Relaxed structures: P42/mnm MgF2(110) on Fm-3m CaS(100)

4 cells of MgF2(110) on 5 of CaS(100), with [1-1-2] along [01-3]; the film is strained by +5.0% and −2.0% in the plane and −1.2% along its normal. The learned potential PET-MAD placed the film on the substrate, for up to three pairs of terminations. DFT then relaxed up to 6 Å on each side of the interface, with the rest of the substrate held and the rest of the film rigid, and the same atoms of each slab alone.

The interface (35 Ca, 96 F, 48 Mg and 35 S atoms), relaxed in r2SCAN+rVV10:
214
Lattice="4.0193 8.0386 0 -8.0386 4.0193 0 0 0 51.2" pbc="T T F"
S -2.006 2.008 6.722
S -6.026 6.027 6.722
S -2.006 6.027 6.722
S 2.013 6.027 6.722
S -2.006 10.046 6.722
Ca -4.016 4.017 6.803
Ca 0.003 4.017 6.803
Ca -4.016 8.036 6.803
Ca 0.003 8.036 6.803
Ca -4.016 12.055 6.803
S 0 -0.001 9.596
Ca -2.007 2.009 9.562
S -4.019 4.019 9.596
S 0 4.019 9.596
Ca -6.027 6.028 9.562
Ca -2.007 6.028 9.562
Ca 2.012 6.028 9.562
S -4.019 8.038 9.596
S 0 8.038 9.596
Ca -2.007 10.047 9.562
Ca 0 0 12.419
S -2.01 2.01 12.419
Ca -4.019 4.019 12.419
Ca 0 4.019 12.419
S -6.029 6.029 12.419
S -2.01 6.029 12.419
S 2.01 6.029 12.419
Ca -4.019 8.039 12.419
Ca 0 8.039 12.419
S -2.01 10.048 12.419
S 0 0 15.261
Ca -2.01 2.01 15.261
S -4.019 4.019 15.261
S 0 4.019 15.261
Ca -6.029 6.029 15.261
Ca -2.01 6.029 15.261
Ca 2.01 6.029 15.261
S -4.019 8.039 15.261
S 0 8.039 15.261
Ca -2.01 10.048 15.261
Ca 0 0 18.103
S -2.01 2.01 18.103
Ca -4.019 4.019 18.103
Ca 0 4.019 18.103
S -6.029 6.029 18.103
S -2.01 6.029 18.103
S 2.01 6.029 18.103
Ca -4.019 8.039 18.103
Ca 0 8.039 18.103
S -2.01 10.048 18.103
S -0.034 0.017 20.875
Ca -6.044 6.023 20.858
Ca 1.984 6.042 20.949
S -4.014 8.013 20.859
Ca -2.004 10.027 20.926
Ca -2.034 2.012 20.998
S -4.004 3.996 20.974
S -0.043 4.033 20.98
Ca -2.017 6.01 20.994
S -0.011 8.027 21.05
S -6.047 6.036 23.523
Ca -7.983 4.041 23.6
Ca -4.089 8.002 23.562
S 2.118 6.077 23.735
S -2.14 9.977 23.667
Ca -4.199 3.973 23.85
Ca 0.101 4.042 23.854
Ca -0.033 8.015 24.085
S -1.926 2.05 24.194
S -2.187 5.946 24.183
F 1.16 3.567 25.883
F -5.472 4.332 25.85
F 0.275 6.588 26.049
F -0.466 9.332 26.037
F 0.058 1.176 26.816
Mg -6.155 5.954 26.837
F -4.32 6.692 26.835
Mg -1.67 2.389 26.88
Mg -2.586 5.516 26.913
F -3.289 3.586 26.968
F -0.991 4.329 27.041
Mg -5.124 2.891 27.098
Mg 0.844 4.994 27.149
F 2.731 5.552 27.136
F -2.996 10.348 27.073
F -2.007 7.425 27.257
Mg 3.375 7.42 27.259
Mg -3.645 8.49 27.287
F 1.759 8.516 27.255
Mg -0.122 7.963 27.359
F -5.689 4.463 28.337
F 1.405 3.401 28.352
F 0.382 6.41 28.496
F -0.663 9.524 28.48
F -1.623 2.424 28.99
F -2.682 5.461 28.997
F 3.421 7.445 29.151
F -3.687 8.469 29.167
Mg -1.158 0.954 30.347
F -3.987 3.341 30.35
Mg 1.369 3.42 30.324
Mg -2.154 3.936 30.262
Mg -5.675 4.45 30.316
F 0.681 1.536 30.358
F -0.321 4.534 30.351
F 2.04 5.326 30.38
F -4.99 6.334 30.36
Mg 0.36 6.434 30.407
Mg -3.151 6.921 30.362
F -1.322 7.564 30.362
F 1.032 8.352 30.354
Mg -0.65 9.483 30.4
Mg -4.165 9.968 30.436
F -2.331 10.587 30.384
F -1.659 2.427 31.62
F -2.664 5.441 31.62
F 3.365 7.451 31.62
F -3.669 8.456 31.62
F 1.36 3.434 32.319
F -5.674 4.439 32.319
F 0.355 6.449 32.319
F -0.65 9.463 32.319
F 0.025 1.31 33.572
Mg -1.657 2.429 33.572
Mg -5.174 2.93 33.572
F -3.339 3.546 33.572
F -0.979 4.325 33.572
Mg 0.855 4.94 33.572
Mg -2.662 5.443 33.572
F 2.69 5.556 33.572
Mg -6.179 5.945 33.572
F -4.344 6.561 33.572
F -1.984 7.339 33.572
Mg 3.367 7.453 33.572
Mg -0.15 7.955 33.572
Mg -3.667 8.457 33.572
F 1.685 8.57 33.572
F -2.989 10.354 33.572
F 1.355 3.432 34.825
F -5.679 4.437 34.825
F 0.35 6.446 34.825
F -0.654 9.461 34.825
F -1.655 2.429 35.524
F -2.659 5.444 35.524
F 3.369 7.453 35.524
F -3.664 8.458 35.524
Mg -1.155 0.921 36.777
F 0.68 1.537 36.777
F -3.994 3.32 36.777
Mg 1.357 3.433 36.777
Mg -2.16 3.935 36.777
Mg -5.677 4.438 36.777
F -0.325 4.551 36.777
F 2.035 5.329 36.777
F -4.999 6.334 36.777
Mg 0.352 6.448 36.777
Mg -3.164 6.95 36.777
F -1.33 7.566 36.777
F 1.03 8.344 36.777
Mg -0.652 9.462 36.777
Mg -4.169 9.964 36.777
F -2.335 10.58 36.777
F -1.659 2.427 38.03
F -2.664 5.441 38.03
F 3.365 7.451 38.03
F -3.669 8.456 38.03
F 1.36 3.434 38.729
F -5.674 4.439 38.729
F 0.355 6.449 38.729
F -0.65 9.463 38.729
Mg -5.173 2.931 39.946
Mg 0.856 4.941 39.946
Mg -6.178 5.946 39.946
Mg -0.149 7.956 39.946
F 0.032 1.316 39.991
Mg -1.657 2.428 40.029
F -3.343 3.541 39.994
F -0.973 4.33 39.991
Mg -2.662 5.443 40.029
F 2.686 5.55 39.994
F -4.348 6.555 39.994
F -1.978 7.345 39.991
Mg 3.367 7.452 40.029
Mg -3.667 8.457 40.029
F 1.681 8.565 39.994
F -2.983 10.359 39.991
F 1.358 3.433 41.219
F -5.676 4.438 41.219
F 0.353 6.447 41.219
F -0.652 9.462 41.219
F -1.658 2.429 41.986
F -2.663 5.444 41.986
F 3.366 7.453 41.986
F -3.668 8.458 41.986
Mg 1.355 3.434 43.119
Mg -5.678 4.438 43.119
Mg 0.35 6.448 43.119
Mg -0.654 9.462 43.119
F 0.727 1.548 43.32
F -4.041 3.309 43.325
F -0.278 4.562 43.32
F 1.988 5.319 43.325
F -5.046 6.324 43.325
F -1.283 7.577 43.32
F 0.983 8.333 43.325
F -2.288 10.591 43.32
Mg -1.155 0.923 43.391
Mg -2.16 3.938 43.391
Mg -3.165 6.952 43.391
Mg -4.17 9.967 43.391
F -1.653 2.432 44.495
F -2.657 5.446 44.495
F 3.372 7.456 44.495
F -3.662 8.461 44.495

The strained slab of P42/mnm MgF2(110) alone (96 F and 48 Mg atoms), relaxed in r2SCAN+rVV10:
144
Lattice="4.0193 8.0386 0 -8.0386 4.0193 0 0 0 32" pbc="T T F"
F 1.346 3.425 6.683
F -5.683 4.432 6.684
F 0.346 6.441 6.683
F -0.664 9.454 6.684
F -0.052 1.283 7.83
Mg -5.204 2.917 7.77
F -1.057 4.3 7.83
Mg 0.826 4.926 7.77
Mg -6.208 5.931 7.77
F -2.061 7.312 7.83
Mg -0.179 7.941 7.77
F -3.067 10.329 7.83
F -3.325 3.541 7.878
F 2.705 5.551 7.878
F -4.33 6.558 7.878
F 1.699 8.568 7.878
Mg -1.686 2.415 8.046
Mg -2.693 5.428 8.046
Mg 3.335 7.438 8.046
Mg -3.695 8.443 8.046
F 1.307 3.412 9.192
F -5.725 4.418 9.192
F 0.304 6.427 9.192
F -0.702 9.441 9.192
F -1.675 2.418 9.95
F -2.681 5.432 9.95
F 3.348 7.441 9.95
F -3.685 8.446 9.95
Mg 1.325 3.418 11.146
Mg -5.708 4.423 11.146
Mg 0.321 6.432 11.146
Mg -0.684 9.447 11.146
Mg -1.184 0.907 11.226
F 0.647 1.517 11.193
F -4.02 3.31 11.176
Mg -2.189 3.921 11.226
F -0.359 4.532 11.193
F 2.009 5.32 11.176
F -5.025 6.326 11.176
Mg -3.194 6.935 11.226
F -1.363 7.545 11.193
F 1.004 8.335 11.176
Mg -4.198 9.95 11.226
F -2.367 10.561 11.194
F -1.691 2.412 12.446
F -2.696 5.427 12.446
F 3.333 7.436 12.446
F -3.7 8.441 12.446
F 1.328 3.419 13.145
F -5.705 4.424 13.145
F 0.323 6.434 13.145
F -0.681 9.448 13.145
F -0.006 1.295 14.398
Mg -1.689 2.414 14.398
Mg -5.206 2.916 14.398
F -3.371 3.531 14.398
F -1.011 4.31 14.398
Mg 0.823 4.926 14.398
Mg -2.694 5.428 14.398
F 2.658 5.541 14.398
Mg -6.21 5.93 14.398
F -4.376 6.546 14.398
F -2.016 7.324 14.398
Mg 3.335 7.438 14.398
Mg -0.181 7.94 14.398
Mg -3.698 8.443 14.398
F 1.653 8.556 14.398
F -3.021 10.339 14.398
F 1.324 3.417 15.651
F -5.71 4.422 15.651
F 0.319 6.431 15.651
F -0.686 9.446 15.651
F -1.686 2.415 16.35
F -2.691 5.429 16.35
F 3.338 7.439 16.35
F -3.696 8.444 16.35
Mg -1.186 0.906 17.603
F 0.648 1.522 17.603
F -4.025 3.305 17.603
Mg 1.326 3.419 17.603
Mg -2.191 3.921 17.603
Mg -5.708 4.423 17.603
F -0.356 4.536 17.603
F 2.003 5.315 17.603
F -5.03 6.319 17.603
Mg 0.321 6.433 17.603
Mg -3.196 6.935 17.603
F -1.361 7.551 17.603
F 0.999 8.329 17.603
Mg -0.684 9.448 17.603
Mg -4.201 9.95 17.603
F -2.366 10.565 17.603
F -1.691 2.412 18.856
F -2.696 5.427 18.856
F 3.333 7.436 18.856
F -3.7 8.441 18.856
F 1.328 3.419 19.555
F -5.705 4.424 19.555
F 0.323 6.434 19.555
F -0.681 9.448 19.555
F 0 1.301 20.817
Mg -5.204 2.917 20.771
F -3.374 3.526 20.82
F -1.005 4.316 20.817
Mg 0.825 4.926 20.771
F 2.655 5.536 20.82
Mg -6.209 5.931 20.771
F -4.379 6.541 20.82
F -2.01 7.33 20.817
Mg -0.18 7.941 20.771
F 1.65 8.55 20.82
F -3.014 10.345 20.817
Mg -1.688 2.414 20.855
Mg -2.693 5.428 20.855
Mg 3.336 7.438 20.855
Mg -3.698 8.443 20.855
F 1.326 3.418 22.045
F -5.707 4.423 22.045
F 0.322 6.433 22.045
F -0.683 9.447 22.045
F -1.69 2.414 22.811
F -2.695 5.429 22.811
F 3.334 7.439 22.811
F -3.699 8.443 22.811
Mg 1.324 3.419 23.945
Mg -5.71 4.424 23.945
Mg 0.319 6.433 23.945
Mg -0.686 9.448 23.945
F 0.695 1.533 24.146
F -0.31 4.548 24.146
F -1.314 7.562 24.146
F -2.319 10.577 24.146
Mg -1.187 0.909 24.217
F -4.072 3.295 24.151
Mg -2.192 3.923 24.217
F 1.956 5.304 24.151
F -5.077 6.309 24.151
Mg -3.196 6.938 24.217
F 0.952 8.319 24.151
Mg -4.201 9.952 24.217
F -1.684 2.417 25.32
F -2.689 5.432 25.32
F 3.34 7.441 25.32
F -3.694 8.446 25.32
